Relaxed structures: I4/mmm In(101) on R-3m Sb2Te3(0001)

7 cells of In(101) on 4 of Sb2Te3(0001), with [12-1] along [1-210]; the film is strained by −2.1% and −2.7% in the plane and +4.0% along its normal. The learned potential PET-MAD placed the film on the substrate, for up to three pairs of terminations. DFT then relaxed up to 6 Å on each side of the interface, with the rest of the substrate held and the rest of the film rigid, and the same atoms of each slab alone.

The interface (In35Sb24Te36), relaxed in r2SCAN+rVV10:
95
Lattice="8.5641 0 0 -4.2821 7.4168 0 0 0 56" pbc="T T F"
Te 0.005 0 6.897
Te 4.287 0 6.897
Te -2.136 3.709 6.897
Te 2.146 3.709 6.897
Sb 2.145 1.239 8.588
Sb 6.427 1.239 8.588
Sb 0.004 4.948 8.588
Sb 4.286 4.948 8.588
Te 0.002 2.474 10.56
Te 4.284 2.474 10.56
Te -2.139 6.183 10.56
Te 2.143 6.183 10.56
Sb 0 0 12.528
Sb 4.282 0 12.528
Sb -2.141 3.708 12.528
Sb 2.141 3.708 12.528
Te 2.141 1.236 14.229
Te 6.423 1.236 14.229
Te 0 4.944 14.229
Te 4.282 4.944 14.229
Te 0 2.472 17.258
Te 4.282 2.472 17.258
Te -2.141 6.181 17.258
Te 2.141 6.181 17.258
Sb 0 0 18.959
Sb 4.282 0 18.959
Sb -2.141 3.708 18.959
Sb 2.141 3.708 18.959
Te 2.141 1.236 20.933
Te 6.423 1.236 20.933
Te 0 4.944 20.933
Te 4.282 4.944 20.933
Sb 0 2.472 22.907
Sb 4.282 2.472 22.907
Sb -2.141 6.181 22.907
Sb 2.141 6.181 22.907
Te 0 0 24.608
Te 4.282 0 24.608
Te -2.141 3.708 24.608
Te 2.141 3.708 24.608
Te 2.141 1.236 27.637
Te 6.423 1.236 27.637
Te 0 4.944 27.637
Te 4.282 4.944 27.637
Sb 0 2.472 29.338
Sb 4.282 2.472 29.338
Sb -2.141 6.181 29.338
Sb 2.141 6.181 29.338
Te 0.002 0.002 31.321
Te 4.278 0.001 31.329
Te 2.147 3.715 31.331
Te 6.424 3.703 31.326
Sb 2.135 1.227 33.265
Sb 6.439 1.232 33.277
Sb 0.012 4.945 33.294
Sb 4.305 4.949 33.269
Te -0.008 2.485 35.048
Te 4.276 2.476 34.976
Te 2.131 6.182 35.042
Te -2.138 6.191 35.052
In 1.366 3.597 38.018
In -1.706 4.575 38.003
In 0.666 6.77 37.966
In 1.926 0.439 38.078
In 7.425 1.41 38.093
In 3.817 5.687 38.05
In 4.394 2.53 38.156
In 0.02 0.258 40.843
In 5.513 1.32 40.849
In 2.458 2.414 40.843
In -0.575 3.428 40.784
In 4.933 4.514 40.835
In 1.847 5.588 40.762
In -1.208 6.607 40.792
In 3.283 1.045 43.511
In 0.224 2.104 43.511
In 5.729 3.164 43.511
In 2.671 4.224 43.511
In -0.388 5.283 43.511
In -3.446 6.343 43.511
In 2.059 7.402 43.511
In 1.434 0.702 46.275
In 6.94 1.761 46.275
In 3.881 2.821 46.275
In 0.823 3.88 46.275
In -2.236 4.94 46.275
In 3.269 5.999 46.275
In 0.211 7.059 46.275
In 8.154 0.366 49.048
In 5.096 1.425 49.048
In 2.037 2.485 49.048
In -1.022 3.544 49.048
In 4.484 4.604 49.048
In 1.425 5.663 49.048
In -1.633 6.723 49.048

The strained slab of I4/mmm In(101) alone (In35), relaxed in r2SCAN+rVV10:
35
Lattice="8.5641 0 0 -4.2821 7.4168 0 0 0 25.6" pbc="T T F"
In 2.023 0.428 7.457
In 7.529 1.488 7.457
In 4.47 2.547 7.457
In 1.411 3.607 7.456
In -1.647 4.667 7.457
In 3.858 5.726 7.457
In 0.8 6.785 7.456
In 0.12 0.169 10.147
In 5.626 1.228 10.147
In 2.567 2.289 10.146
In -0.492 3.348 10.147
In 5.014 4.407 10.147
In 1.955 5.466 10.147
In -1.103 6.527 10.147
In 3.696 0.913 12.79
In 0.637 1.973 12.79
In 6.143 3.032 12.79
In 3.084 4.092 12.79
In 0.025 5.151 12.79
In -3.033 6.211 12.79
In 2.472 7.271 12.79
In 1.847 0.57 15.554
In 7.353 1.629 15.554
In 4.294 2.689 15.554
In 1.236 3.749 15.554
In -1.823 4.808 15.554
In 3.683 5.868 15.554
In 0.624 6.927 15.554
In 0.003 0.234 18.327
In 5.509 1.294 18.327
In 2.45 2.353 18.327
In -0.608 3.413 18.327
In 4.897 4.472 18.327
In 1.838 5.532 18.327
In -1.22 6.591 18.327
